Relaxed structures from a DFT study of an O vacancy near the interface of SiO2 on Si0.75Ge0.25(001) strained to Si

They can include metastable forms and reference structures, such as a clean host or a free molecule. Learned potentials proposed many of the starting structures, and made any amorphous part.

A periodic cell (Ge20H6O68Si113, charge +2), relaxed in HSE06:
207
Lattice="10.8886 0 0 0 10.8886 0 0.5327 0.1803 30.2467" pbc="T T T"
O 8.39 2.761 0.158
O 2.888 8.149 0.26
Si 1.336 0.68 0.561
Si 7.285 1.641 0.714
Si 4.378 4.146 0.705
Si 4.053 9.249 0.748
Si 9.511 3.792 0.829
Si 1.708 7.172 0.833
Si 7.43 7.182 0.976
Si 9.066 8.893 1.004
Si 0.138 2.368 1.911
Si 2.781 5.353 1.927
Si 8.249 10.839 2.045
Si 5.706 2.772 2.062
Si 8.37 5.379 2.144
Si 5.595 8.092 2.067
Si 2.911 10.8 2.078
Si 0.086 8.144 2.22
Si 4.262 1.373 3.348
Si 1.469 3.885 3.257
Si 9.638 1.248 3.427
Si 4.156 6.737 3.351
Si 6.873 9.514 3.436
Si 6.983 4.074 3.5
Si 9.719 6.681 3.534
Si 1.507 9.518 3.484
Si 2.89 2.704 4.715
Si 8.342 2.674 4.788
Ge 0.175 5.238 4.803
Ge 5.514 5.401 4.803
Si 2.867 8.114 4.767
Si 8.309 8.149 4.756
Ge 5.525 10.86 4.82
Ge 0.102 10.831 4.86
Ge 6.959 1.345 6.199
Ge 1.521 1.371 6.175
Si 4.176 4.025 6.189
Si 9.655 3.971 6.226
Ge 1.534 6.727 6.171
Ge 6.933 6.814 6.178
Si 9.618 9.449 6.214
Si 4.167 9.465 6.191
Si 8.301 5.387 7.528
Si 11.003 8.098 7.533
Si 5.56 2.71 7.552
Si 11.019 2.677 7.603
Si 2.879 5.388 7.592
Si 5.547 8.163 7.571
Si 2.841 10.839 7.551
Si 8.302 10.834 7.583
Si 9.64 1.325 8.945
Si 4.184 1.351 8.877
Si 1.508 4.031 8.929
Si 6.944 4.049 8.904
Si 4.205 6.796 8.936
Si 9.639 6.758 8.886
Si 1.475 9.467 8.888
Si 6.917 9.501 8.927
Si 8.294 8.128 10.233
Si 2.885 2.706 10.283
Si 8.296 2.719 10.295
Ge 5.577 5.407 10.302
Ge 10.995 5.383 10.28
Si 2.847 8.172 10.282
Ge 10.999 10.814 10.305
Ge 5.52 10.888 10.28
Ge 1.529 1.341 11.683
Ge 6.882 1.403 11.707
Si 4.211 4.046 11.696
Si 9.642 4.045 11.703
Ge 1.502 6.777 11.679
Ge 6.97 6.809 11.706
Si 9.589 9.446 11.652
Si 4.151 9.55 11.682
Si 11.026 2.7 13.034
Si 10.931 8.094 13.01
Si 5.546 8.228 12.986
Si 8.219 10.809 12.978
Si 2.903 5.416 13.059
Si 8.329 5.413 13.095
Si 2.854 10.885 13.139
Si 5.526 2.771 13.159
Si 9.593 1.282 14.241
Si 4.249 6.885 14.349
Si 1.407 9.427 14.316
Si 1.535 4.045 14.385
Si 6.86 9.531 14.412
Si 6.962 4.126 14.49
Si 9.632 6.797 14.484
Si 4.171 1.414 14.551
Si 10.882 10.753 15.577
Si 8.358 2.648 15.682
Si 2.802 8.158 15.687
Ge 11.082 5.414 15.784
Ge 5.753 5.744 15.806
Si 8.254 8.226 15.77
Si 3.002 2.971 15.916
Ge 5.573 10.928 15.896
O 1.047 0.877 16.316
Si 10.055 3.633 16.943
Si 4.185 4.606 17.036
Si 1.808 6.571 17.091
Si 3.941 9.63 17.074
Si 9.39 9.763 17.066
Si 7.288 1.177 17.154
Si 0.789 2.035 17.414
O 2.299 2.635 17.418
Ge 6.907 7.198 17.446
O 3.014 5.603 17.624
O 8.356 10.914 17.638
H 3.008 10.55 17.777
O 5.008 3.975 18.29
H 9.616 3.998 18.302
O 1.09 7.218 18.4
O 9.974 8.969 18.38
O 6.808 2.035 18.465
Si 5.333 8.596 18.579
O 11.173 1.302 18.767
Si 6.301 3.444 19.075
O 7.522 4.516 19.143
O 9.573 6.417 19.133
Si 10.611 7.669 19.109
Si 7.984 6.072 19.305
O 5.948 9.872 19.444
O 4.747 7.573 19.735
Si 10.899 1.244 20.337
O 5.786 3.225 20.582
O 11.001 8.124 20.615
O 9.316 1.175 20.735
O 7.707 6.468 20.878
Si 5.643 10.434 20.928
O 0.689 10.766 20.891
O 4.719 0.857 21.006
O 0.643 2.565 20.991
Si 4.528 7.741 21.325
O 3.243 2.902 21.439
Si 4.758 2.391 21.483
O 1.628 4.944 21.529
Si 10.94 9.434 21.54
O 7.044 10.839 21.61
O 3.018 7.286 21.674
O 4.846 9.275 21.74
Si 8.593 0.235 21.837
Si 1.75 3.345 21.833
O 9.383 9.722 21.905
O 5.508 6.808 22.203
Si 7.033 6.323 22.332
Si 2.32 6.066 22.449
O 7.024 4.791 22.876
O 0.841 9.164 22.916
O 5.372 2.601 22.98
O 8.723 0.965 23.288
O 3.452 5.274 23.31
O 1.393 3.016 23.396
O 1.255 6.63 23.52
O 7.772 7.256 23.451
Si 6.266 3.684 23.773
H 2.027 3.338 24.038
Si 0.736 8.05 24.057
O 10.119 7.823 24.54
O 7.397 2.859 24.6
Si 8.055 1.401 24.657
Si 3.973 5.268 24.818
Si 8.569 7.6 24.801
O 5.329 4.412 24.878
O 7.032 0.319 25.258
O 1.628 8.531 25.299
O 4.234 6.743 25.384
O 8.081 8.896 25.64
O 9.396 1.661 25.677
O 2.771 4.547 25.658
O 8.397 6.333 25.81
O 5.541 8.938 25.953
Si 6.875 9.84 26.13
Si 10.12 2.922 26.232
H 2.592 10.646 26.321
O 0.771 3.031 26.454
Si 4.677 7.719 26.583
Si 2.165 9.273 26.604
O 9.297 4.117 26.763
Si 2.061 3.966 26.956
Si 8.825 5.645 27.171
O 3.364 8.386 27.246
O 3.007 2.913 27.681
O 5.345 4.119 27.75
O 5.44 6.823 27.701
O 0.96 9.299 27.701
O 6.891 10.34 27.667
O 1.562 5.182 27.905
O 10.094 6.371 27.881
O 5.118 1.433 28.099
O 7.602 5.434 28.164
Si 4.476 2.887 28.367
Si 6 5.468 28.386
Si 6.088 0.308 28.782
Si 11.336 5.929 28.817
Si 0.641 9.132 29.244
O 1.149 7.348 29.514
O 7.182 1.125 29.629
H 2.294 1.559 29.582
O 9.979 9.109 29.597
O 5.204 10.173 29.665
H 7.767 7.217 29.764
O 4.257 3.198 29.936
O 10.838 4.891 29.92
O 5.694 5.413 29.973
O 1.314 10.275 30.152

A periodic cell (Ge20H6O68Si113, charge +1, net moment 1 μB), relaxed in HSE06:
207
Lattice="10.8886 0 0 0 10.8886 0 0.5327 0.1803 30.2467" pbc="T T T"
O 8.37 2.783 0.188
O 2.884 8.158 0.262
Si 1.326 0.679 0.54
Si 7.273 1.649 0.709
Si 4.369 4.157 0.667
Si 4.047 9.26 0.735
Si 9.511 3.803 0.832
Si 1.688 7.181 0.801
Si 7.427 7.184 0.98
Si 9.062 8.896 1.012
Si 0.132 2.365 1.904
Si 2.771 5.362 1.9
Si 5.688 2.782 2.046
Si 8.242 10.847 2.043
Si 5.588 8.099 2.059
Si 2.9 10.805 2.069
Si 8.366 5.384 2.151
Si 0.085 8.146 2.218
Si 1.468 3.89 3.24
Si 4.253 1.38 3.337
Si 4.147 6.737 3.335
Si 9.635 1.25 3.424
Si 6.867 9.518 3.43
Si 6.972 4.075 3.491
Si 9.716 6.687 3.534
Si 1.503 9.521 3.48
Si 2.885 2.711 4.706
Si 8.336 2.677 4.78
Ge 0.175 5.239 4.794
Ge 5.506 5.406 4.792
Si 2.865 8.115 4.758
Si 8.305 8.154 4.753
Ge 5.518 10.866 4.81
Ge 0.098 10.832 4.856
Ge 6.955 1.346 6.192
Ge 1.518 1.375 6.167
Si 4.173 4.028 6.183
Si 9.652 3.974 6.217
Ge 1.533 6.727 6.164
Ge 6.928 6.815 6.171
Si 4.165 9.467 6.183
Si 9.616 9.451 6.212
Si 5.559 2.711 7.546
Si 8.299 5.389 7.522
Si 11.002 8.098 7.528
Si 2.839 10.842 7.544
Si 11.017 2.679 7.597
Si 2.877 5.39 7.587
Si 5.546 8.165 7.566
Si 8.299 10.837 7.579
Si 9.639 1.327 8.941
Si 4.184 1.352 8.872
Si 1.507 4.032 8.925
Si 6.946 4.049 8.899
Si 4.205 6.797 8.931
Si 9.639 6.758 8.882
Si 1.476 9.467 8.883
Si 6.917 9.502 8.923
Si 8.296 8.128 10.229
Si 2.887 2.707 10.278
Si 8.298 2.72 10.293
Ge 5.579 5.408 10.297
Ge 10.996 5.384 10.278
Si 2.847 8.172 10.28
Ge 11 10.815 10.3
Ge 5.52 10.888 10.276
Si 9.593 9.445 11.647
Ge 1.534 1.339 11.679
Ge 6.881 1.403 11.704
Si 4.214 4.047 11.693
Si 9.646 4.045 11.702
Ge 1.506 6.774 11.678
Ge 6.973 6.808 11.704
Si 4.155 9.547 11.682
Si 11.036 2.702 13.031
Si 10.935 8.092 13.009
Si 5.548 8.222 12.988
Si 8.219 10.806 12.971
Si 2.909 5.416 13.061
Si 8.332 5.413 13.095
Si 2.858 10.884 13.137
Si 5.529 2.773 13.159
Si 9.598 1.279 14.224
Si 1.418 9.419 14.315
Si 1.546 4.044 14.391
Si 4.258 6.878 14.36
Si 6.866 9.524 14.409
Si 6.964 4.13 14.494
Si 9.636 6.796 14.485
Si 4.174 1.414 14.551
Si 10.889 10.754 15.56
Si 8.371 2.648 15.667
Si 2.812 8.156 15.697
Ge 11.091 5.418 15.785
Ge 5.762 5.745 15.829
Si 8.258 8.222 15.773
Si 3.011 2.968 15.93
Ge 5.579 10.923 15.887
O 1.056 0.894 16.271
Si 10.064 3.633 16.935
Si 7.299 1.175 17.13
Si 4.197 4.599 17.064
Si 1.814 6.571 17.104
Si 3.954 9.632 17.08
Si 9.403 9.764 17.055
Si 0.787 2.023 17.4
O 2.299 2.623 17.422
Ge 6.919 7.207 17.471
O 3.018 5.598 17.631
O 8.361 10.91 17.616
H 3.013 10.562 17.76
O 5.017 3.978 18.323
H 9.622 3.998 18.291
O 6.819 2.042 18.425
O 1.095 7.219 18.409
O 9.986 8.967 18.36
Si 5.346 8.615 18.603
O 11.134 1.254 18.714
Si 6.33 3.437 19.079
O 7.545 4.516 19.115
O 9.581 6.43 19.148
Si 10.618 7.683 19.121
Si 7.998 6.067 19.337
O 5.958 9.895 19.452
O 4.76 7.59 19.749
Si 10.915 1.275 20.305
O 5.873 3.174 20.589
O 11.002 8.168 20.612
O 9.345 1.241 20.743
O 0.716 2.617 20.836
O 7.723 6.414 20.914
Si 5.67 10.457 20.947
O 0.707 10.804 20.873
O 4.705 0.852 21.014
O 3.294 2.985 21.271
Si 4.555 7.746 21.348
Si 4.769 2.401 21.464
O 1.641 4.984 21.497
Si 10.944 9.485 21.539
O 7.069 10.911 21.59
Si 1.802 3.376 21.738
O 3.035 7.321 21.686
O 4.915 9.272 21.761
Si 8.616 0.314 21.864
O 9.39 9.784 21.887
O 5.519 6.777 22.197
Si 2.313 6.097 22.446
Si 7.033 6.264 22.371
O 7.001 4.731 22.896
O 0.849 9.206 22.907
O 5.297 2.615 22.982
O 8.746 1.034 23.3
O 1.47 2.922 23.254
O 3.426 5.298 23.313
O 1.218 6.667 23.479
O 7.758 7.191 23.495
Si 6.23 3.64 23.815
H 1.891 3.359 23.993
Si 0.707 8.082 24.039
O 10.082 7.9 24.5
Si 8.126 1.4 24.733
O 7.296 2.777 24.656
Si 3.94 5.278 24.828
Si 8.582 7.493 24.848
O 5.293 4.418 24.885
O 7.136 0.201 25.219
O 1.601 8.541 25.285
O 4.22 6.767 25.365
O 2.737 4.59 25.666
O 9.374 1.646 25.754
O 8.571 6.147 25.75
O 8.02 8.696 25.776
O 5.497 8.971 25.963
Si 6.891 9.786 26.141
H 2.536 10.673 26.311
O 0.716 3.114 26.432
Si 4.636 7.743 26.573
Si 2.126 9.295 26.586
Si 10.1 2.6 26.842
Si 2.001 3.949 26.934
O 9.247 3.96 27.04
Si 8.87 5.508 27.184
O 3.32 8.411 27.234
O 3.018 2.921 27.636
O 5.369 4.135 27.742
O 5.36 6.845 27.713
O 0.92 9.305 27.689
O 6.887 10.33 27.672
O 10.107 6.333 27.895
O 1.616 5.174 27.961
O 5.128 1.45 28.088
O 7.577 5.571 28.131
Si 4.472 2.907 28.326
Si 5.992 5.505 28.362
Si 6.086 0.317 28.763
Si 11.353 5.906 28.812
Si 0.624 9.135 29.23
O 1.153 7.361 29.521
O 7.174 1.12 29.638
H 2.292 1.564 29.57
O 9.968 9.108 29.613
O 5.19 10.195 29.663
H 7.778 7.213 29.77
O 4.252 3.21 29.907
O 10.866 4.918 29.975
O 5.694 5.43 29.961
O 1.306 10.27 30.148

A periodic cell (Ge20H6O68Si113), relaxed in HSE06:
207
Lattice="10.8886 0 0 0 10.8886 0 0.5327 0.1803 30.2467" pbc="T T T"
H 1.964 2.578 0.059
O 2.816 8.201 0.143
O 8.32 2.719 0.257
Si 4.435 4.103 0.635
Si 1.661 7.101 0.576
Si 3.912 9.346 0.614
Si 1.265 1.461 0.695
Si 7.48 7.471 0.7
Si 9.186 9.241 0.662
Si 7.24 1.576 0.77
Si 9.414 3.803 0.863
Si 2.817 5.414 1.823
Si 2.752 0.069 1.913
Si 8.296 5.586 1.93
Si 0.089 8.241 1.909
Si 5.582 8.238 1.909
Si 5.683 2.777 2.072
Si 8.288 10.877 2.104
Si 10.881 2.64 2.231
Si 4.206 6.791 3.224
Si 4.171 1.413 3.291
Si 1.491 4.098 3.313
Si 9.684 6.853 3.334
Si 1.451 9.572 3.314
Si 6.997 4.187 3.383
Si 6.842 9.567 3.392
Si 9.582 1.293 3.551
Si 2.864 8.191 4.617
Si 2.859 2.777 4.696
Ge 0.123 5.452 4.731
Ge 5.519 5.466 4.728
Si 8.284 8.208 4.693
Ge 5.479 0.041 4.758
Si 8.29 2.79 4.782
Ge 0.112 10.825 4.835
Ge 1.507 1.409 6.139
Si 4.175 4.093 6.14
Ge 1.525 6.861 6.106
Ge 6.934 6.855 6.131
Si 4.139 9.511 6.118
Ge 6.899 1.431 6.157
Si 9.655 4.089 6.164
Si 9.592 9.488 6.183
Si 10.999 2.743 7.54
Si 5.524 2.772 7.54
Si 8.29 5.444 7.51
Si 2.851 5.461 7.519
Si 5.527 8.208 7.51
Si 10.989 8.166 7.518
Si 2.832 10.881 7.516
Si 8.269 10.903 7.525
Si 4.168 1.389 8.859
Si 9.617 1.384 8.895
Si 1.5 4.081 8.877
Si 6.935 4.092 8.884
Si 4.187 6.841 8.891
Si 9.638 6.802 8.869
Si 1.462 9.523 8.872
Si 6.901 9.546 8.878
Si 8.279 8.171 10.203
Si 2.864 2.746 10.255
Si 8.279 2.751 10.278
Ge 5.554 5.445 10.272
Ge 10.987 5.41 10.259
Si 2.831 8.206 10.26
Ge 5.508 10.916 10.258
Ge 10.974 10.868 10.275
Si 9.58 9.477 11.632
Ge 1.515 1.374 11.663
Ge 6.875 1.418 11.699
Si 4.202 4.07 11.679
Si 9.637 4.066 11.689
Ge 1.498 6.797 11.667
Ge 6.959 6.836 11.68
Si 4.145 9.569 11.669
Si 11.018 2.718 13.03
Si 10.919 8.111 13.002
Si 5.532 8.234 12.982
Si 8.209 10.817 12.979
Si 2.897 5.43 13.057
Si 8.313 5.43 13.079
Si 2.838 10.903 13.121
Si 5.511 2.782 13.153
Si 9.597 1.284 14.238
Si 1.407 9.434 14.315
Si 1.537 4.049 14.387
Si 4.251 6.883 14.364
Si 6.856 9.517 14.415
Si 6.956 4.133 14.486
Si 9.621 6.799 14.481
Si 4.158 1.412 14.553
Si 10.871 10.743 15.583
Si 8.352 2.643 15.675
Si 2.796 8.156 15.699
Ge 11.071 5.404 15.785
Ge 5.748 5.731 15.838
Si 8.229 8.196 15.795
Si 2.988 2.961 15.937
Ge 5.556 10.904 15.893
O 1.026 0.854 16.35
Si 10.048 3.614 16.951
Si 7.278 1.155 17.128
Si 4.18 4.585 17.073
Si 1.793 6.562 17.1
Si 3.954 9.596 17.111
Si 9.379 9.735 17.069
O 2.276 2.62 17.431
Si 0.77 2.004 17.46
Ge 6.914 7.157 17.515
O 3.003 5.594 17.629
O 8.346 10.897 17.62
H 3.019 10.526 17.8
O 4.993 3.967 18.34
H 9.599 4.008 18.296
O 6.776 2.005 18.425
O 1.07 7.198 18.408
O 9.961 8.941 18.381
Si 5.33 8.552 18.647
O 11.162 1.263 18.807
Si 6.286 3.387 19.104
Si 10.605 7.661 19.145
O 7.516 4.452 19.155
O 9.567 6.405 19.191
Si 7.995 5.996 19.399
O 5.939 9.832 19.498
O 4.755 7.522 19.796
Si 10.903 1.25 20.397
O 5.808 3.079 20.6
O 11.026 8.142 20.627
O 9.322 1.198 20.794
O 4.636 0.754 21.045
O 0.668 2.6 20.955
O 7.762 6.264 20.997
Si 5.646 10.387 20.996
O 0.677 10.771 20.977
O 3.252 2.938 21.311
Si 4.588 7.641 21.409
Si 4.712 2.308 21.493
Si 10.907 9.425 21.598
O 7.032 10.904 21.62
O 1.603 4.95 21.697
O 3.069 7.235 21.776
O 4.962 9.167 21.824
O 9.328 9.694 21.844
Si 8.591 0.242 21.892
Si 1.78 3.33 21.857
O 5.553 6.639 22.219
Si 7.039 6.054 22.438
Si 2.346 6.056 22.611
O 6.995 4.498 22.905
O 5.244 2.474 23.013
O 0.736 9.128 23.001
O 8.77 0.891 23.355
O 1.507 2.805 23.355
O 3.473 5.224 23.418
O 7.742 6.888 23.633
O 1.354 6.695 23.703
Si 6.223 3.439 23.868
H 1.964 3.202 24.101
Si 0.651 8.057 24.202
O 10.025 7.701 24.555
O 7.226 2.496 24.717
Si 8.104 1.135 24.799
O 5.338 4.292 24.925
Si 3.92 5.054 24.948
Si 8.598 7.134 24.984
O 7.193 10.724 25.182
O 1.352 8.673 25.498
O 2.75 4.119 25.592
O 4.031 6.5 25.645
O 8.762 5.716 25.774
O 9.302 1.319 25.88
O 7.934 8.27 25.944
O 5.427 8.784 25.979
H 2.904 10.603 26.032
Si 6.882 9.483 26.184
O 0.779 2.569 26.511
Si 2.148 9.499 26.633
Si 4.511 7.64 26.693
Si 2.046 3.489 26.908
Si 10.185 2.061 27.026
O 9.389 3.491 27.307
Si 8.989 5.076 27.25
O 3.212 8.421 27.279
O 3.148 2.574 27.646
O 5.277 4.166 27.656
O 1.08 10.131 27.686
O 6.934 10.131 27.679
O 5.393 6.837 27.806
O 5.442 1.45 27.93
O 1.639 4.722 27.856
O 10.187 5.946 27.943
O 7.606 5.308 28.054
Si 4.622 2.803 28.254
Si 6.029 5.442 28.339
Si 10.982 0.197 28.583
Si 6.175 0.23 28.716
Si 0.594 5.493 28.807
O 9.973 10.064 29.39
O 1.388 6.721 29.496
H 7.711 7.371 29.525
O 5.088 10.239 29.532
O 0.977 0.886 29.748
O 7.233 0.934 29.709
O 4.543 3.072 29.845
O 10.943 4.453 29.909
O 5.789 5.364 29.945
